Relaxed crystal structures

Ca2P2S6 (P21/c), relaxed in r2SCAN+rVV10:
{"group": "P2_1/n", "cell": {"a": 9.161, "b": 7.269, "c": 6.516, "beta": 92.08}, "sites": [["Ca", "4e", 0.2476, 0.3815, -0.0403], ["P", "4e", 0.0663, 0.3907, 0.4306], ["S", "4e", 0.2613, 0.5067, 0.3773], ["S", "4e", 0.9533, 0.3055, 0.1752], ["S", "4e", 0.0661, 0.192, 0.6493]]}

Ca2P2Se6 (R-3), relaxed in r2SCAN+rVV10:
{"group": "R-3", "cell": {"a": 6.786, "c": 20.158}, "sites": [["Ca", "6c", 0, 0, 0.1834], ["P", "6c", 0, 0, 0.4445], ["Se", "18f", 0.2863, -0.0502, 0.0792]]}

CaSiSe3 (C2/c), relaxed in r2SCAN+rVV10:
{"group": "C2/c", "cell": {"a": 13.29, "b": 11.779, "c": 7.009, "beta": 107.62}, "sites": [["Ca", "4e", 0, 0.8952, 0.25], ["Ca", "4e", 0, 0.3215, 0.25], ["Si", "8f", 0.2885, 0.0915, 0.2564], ["Se", "8f", 0.1132, 0.0946, 0.1682], ["Se", "8f", 0.3546, 0.2584, 0.3716], ["Se", "8f", 0.3691, 0.0413, 1.0096]]}

CaSiSe3 (P21/c), relaxed in r2SCAN+rVV10:
{"group": "P2_1/n", "cell": {"a": 8.066, "b": 9.782, "c": 6.821, "beta": 82.34}, "sites": [["Ca", "4e", 0.2423, 0.4518, 0.1149], ["Si", "4e", 0.9956, 0.1481, 0.0748], ["Se", "4e", 0.219, 0.0061, 0.9511], ["Se", "4e", 0.0275, 0.2, 0.387], ["Se", "4e", -0.0071, 0.674, 0.1269]]}

CaGaI3 (Cmcm), relaxed in r2SCAN+rVV10:
{"group": "Cmcm", "cell": {"a": 4.461, "b": 14.518, "c": 11.375}, "sites": [["Ga", "4c", 0, 0.2557, 0.25], ["Ca", "4a", 0, 0, 0], ["I", "4c", 0, 0.913, 0.25], ["I", "8f", 0, 0.6409, 0.4371]]}

Ca2P2Se6 (P21/c), relaxed in r2SCAN+rVV10:
{"group": "P2_1/n", "cell": {"a": 10.235, "b": 6.927, "c": 7.23, "beta": 96.42}, "sites": [["Ca", "4e", 0.2705, 0.3954, 0.9738], ["P", "4e", 0.0242, 0.5259, 0.3555], ["Se", "4e", 0.2376, 0.4955, 0.3726], ["Se", "4e", 0.917, 0.3082, 0.1785], ["Se", "4e", 0.9635, 0.8233, 0.2845]]}

Ca2P2Se6 (R-3), relaxed in r2SCAN:
{"group": "R-3", "cell": {"a": 6.823, "c": 20.995}, "sites": [["Ca", "6c", 0, 0, 0.1823], ["P", "6c", 0, 0, 0.4466], ["Se", "18f", 0.2878, -0.0508, 0.0827]]}

TlCaI3 (C2/m), relaxed in r2SCAN:
{"group": "C2/m", "cell": {"a": 15.487, "b": 4.589, "c": 13.268, "beta": 105.8}, "sites": [["Tl", "4i", 0.8616, 0, 0.6538], ["Ca", "4i", 0.1729, 0, 0.8477], ["I", "4i", 0.531, 0, 0.8045], ["I", "4i", 0.1948, 0, 0.6221], ["I", "4i", 0.1792, 0, 0.0904]]}

CaSiSe3 (P-1), relaxed in r2SCAN:
{"group": "P-1", "cell": {"a": 6.096, "b": 6.98, "c": 7.551, "alpha": 95.06, "beta": 95.05, "gamma": 69.61}, "sites": [["Ca", "2i", 0.1967, 0.2279, 0.6189], ["Si", "2i", 0.1106, 0.0704, 0.1759], ["Se", "2i", 0.1365, 0.3746, 0.2602], ["Se", "2i", 0.2862, 0.8414, 0.3838], ["Se", "2i", 0.2672, 0.9284, 0.9034]]}
